Relaxed surfaces of CeAl4 (Imma)

Miller indices refer to the conventional cell with roughly a = 4.5 Å, b = 6.4 Å, c = 13.8 Å. A slab's termination, or an adsorbate's site, needn't be the most stable one. Unless it was free, the lattice is the bulk crystal's, which may come from another functional.

A (121) slab with N added as an adsorbate (32 Al, 8 Ce and 1 N atoms, net moment 0.1 μB), relaxed in RPBE with the first 24 atoms held:
41
Lattice="8.0148 0 0 2.8904 9.793 0 0 0 24.7583" pbc="T T F"
Al 5.321 0.287 6.477
Al 2.167 5.52 6.848
Ce 4.71 3.388 6.945
Al 10.294 8.293 7.188
Al 4.548 6.632 7.442
Al 7.484 7.621 7.368
Al 7.388 1.807 7.544
Al 7.483 4.726 7.618
Ce 5.088 9.759 7.556
Al 1.702 3.069 7.727
Al 9.246 6.728 9.19
Al 3.528 2.046 9.472
Al 3.455 4.906 9.537
Ce 8.799 9.78 9.642
Al 6.026 3.201 9.845
Al 3.517 8.11 9.879
Al 0.723 1.384 10.116
Al 8.613 4.29 10.071
Ce 6.221 6.403 10.103
Al 5.812 9.473 10.575
Al 2.458 3.255 11.683
Al 4.656 1.552 12.141
Ce 2.049 6.326 12.155
Al 7.671 8.438 12.186
Al 4.757 4.654 12.347
Al 10.292 9.5 12.388
Ce 7.429 2.934 12.67
Al 4.837 7.785 12.737
Al 1.84 0.904 12.795
Al 7.095 6.012 13.07
Al 6.528 9.583 14.461
Al 5.979 0.964 14.696
Ce 3.413 2.903 14.746
Al 8.781 7.897 14.666
Al 3.667 6.06 14.841
Al 8.891 5.056 14.881
Al 5.998 4.596 15.035
Ce 3.566 9.24 15.298
N 6.05 2.757 15.364
Al 6.074 7.215 15.477
Al 7.941 2.568 15.819

A (121) slab with N added as an adsorbate (32 Al, 8 Ce and 1 N atoms, net moment 0.2 μB), relaxed in RPBE with the first 24 atoms held:
41
Lattice="8.0148 0 0 2.8904 9.793 0 0 0 24.7583" pbc="T T F"
Al 5.321 0.287 6.477
Al 2.167 5.52 6.848
Ce 4.71 3.388 6.945
Al 10.294 8.293 7.188
Al 4.548 6.632 7.442
Al 7.484 7.621 7.368
Al 7.388 1.807 7.544
Al 7.483 4.726 7.618
Ce 5.088 9.759 7.556
Al 1.702 3.069 7.727
Al 9.246 6.728 9.19
Al 3.528 2.046 9.472
Al 3.455 4.906 9.537
Ce 8.799 9.78 9.642
Al 6.026 3.201 9.845
Al 3.517 8.11 9.879
Al 0.723 1.384 10.116
Al 8.613 4.29 10.071
Ce 6.221 6.403 10.103
Al 5.812 9.473 10.575
Al 2.458 3.255 11.683
Al 4.656 1.552 12.141
Ce 2.049 6.326 12.155
Al 7.671 8.438 12.186
Al 4.774 4.623 12.393
Al 10.239 9.547 12.377
Ce 7.484 2.966 12.64
Al 4.854 7.781 12.701
Al 1.813 0.893 12.796
Al 7.081 5.992 13.119
Al 6.492 9.634 14.508
Al 8.657 7.993 14.634
Al 6.016 1.038 14.675
Ce 3.286 2.883 14.698
Al 3.765 5.992 14.791
Al 9.022 5.118 14.898
N 2.043 6.8 15.092
Al 6.088 4.404 15.157
Ce 3.446 9.102 15.267
Al 6.076 7.178 15.431
Al 8.193 2.565 15.738

A (121) slab with N added as an adsorbate (32 Al, 8 Ce and 1 N atoms, net moment 0.6 μB), relaxed in RPBE with the first 24 atoms held:
41
Lattice="8.0148 0 0 2.8904 9.793 0 0 0 24.7583" pbc="T T F"
Al 5.321 0.287 6.477
Al 2.167 5.52 6.848
Ce 4.71 3.388 6.945
Al 10.294 8.293 7.188
Al 4.548 6.632 7.442
Al 7.484 7.621 7.368
Al 7.388 1.807 7.544
Al 7.483 4.726 7.618
Ce 5.088 9.759 7.556
Al 1.702 3.069 7.727
Al 9.246 6.728 9.19
Al 3.528 2.046 9.472
Al 3.455 4.906 9.537
Ce 8.799 9.78 9.642
Al 6.026 3.201 9.845
Al 3.517 8.11 9.879
Al 0.723 1.384 10.116
Al 8.613 4.29 10.071
Ce 6.221 6.403 10.103
Al 5.812 9.473 10.575
Al 2.458 3.255 11.683
Al 4.656 1.552 12.141
Ce 2.049 6.326 12.155
Al 7.671 8.438 12.186
Al 4.756 4.644 12.388
Al 10.263 9.521 12.4
Al 1.86 0.859 12.695
Al 4.791 7.808 12.734
Ce 7.531 2.948 12.796
Al 7.043 6.049 13.163
Al 6.48 9.627 14.483
Al 5.9 0.954 14.608
Ce 3.089 2.964 14.685
Al 8.794 7.953 14.691
Al 8.761 4.998 14.953
Al 3.473 6.207 14.953
N 0.913 3.068 15.144
Al 5.805 4.655 15.122
Ce 3.513 9.508 15.296
Al 5.929 7.289 15.454
Al 7.342 2.667 16.123

A (121) slab (32 Al and 8 Ce atoms), relaxed in RPBE with the first 24 atoms held:
40
Lattice="8.0148 0 0 2.8904 9.793 0 0 0 24.7583" pbc="T T F"
Al 5.321 0.287 6.477
Al 2.167 5.52 6.848
Ce 4.71 3.388 6.945
Al 10.294 8.293 7.188
Al 4.548 6.632 7.442
Al 7.484 7.621 7.368
Al 7.388 1.807 7.544
Al 7.483 4.726 7.618
Ce 5.088 9.759 7.556
Al 1.702 3.069 7.727
Al 9.246 6.728 9.19
Al 3.528 2.046 9.472
Al 3.455 4.906 9.537
Ce 8.799 9.78 9.642
Al 6.026 3.201 9.845
Al 3.517 8.11 9.879
Al 0.723 1.384 10.116
Al 8.613 4.29 10.071
Ce 6.221 6.403 10.103
Al 5.812 9.473 10.575
Al 2.458 3.255 11.683
Al 4.656 1.552 12.141
Ce 2.049 6.326 12.155
Al 7.671 8.438 12.186
Al 4.754 4.62 12.376
Al 10.254 9.531 12.415
Ce 7.486 2.951 12.617
Al 4.814 7.825 12.72
Al 1.85 0.889 12.785
Al 7.039 6.001 13.066
Al 6.566 9.664 14.531
Al 8.8 8.004 14.642
Al 6.004 1.135 14.721
Ce 3.179 2.974 14.696
Al 3.726 6.099 14.816
Al 8.793 5.114 14.897
Al 5.988 4.436 15.068
Ce 3.557 9.341 15.311
Al 6.11 7.21 15.408
Al 8.073 2.649 15.785
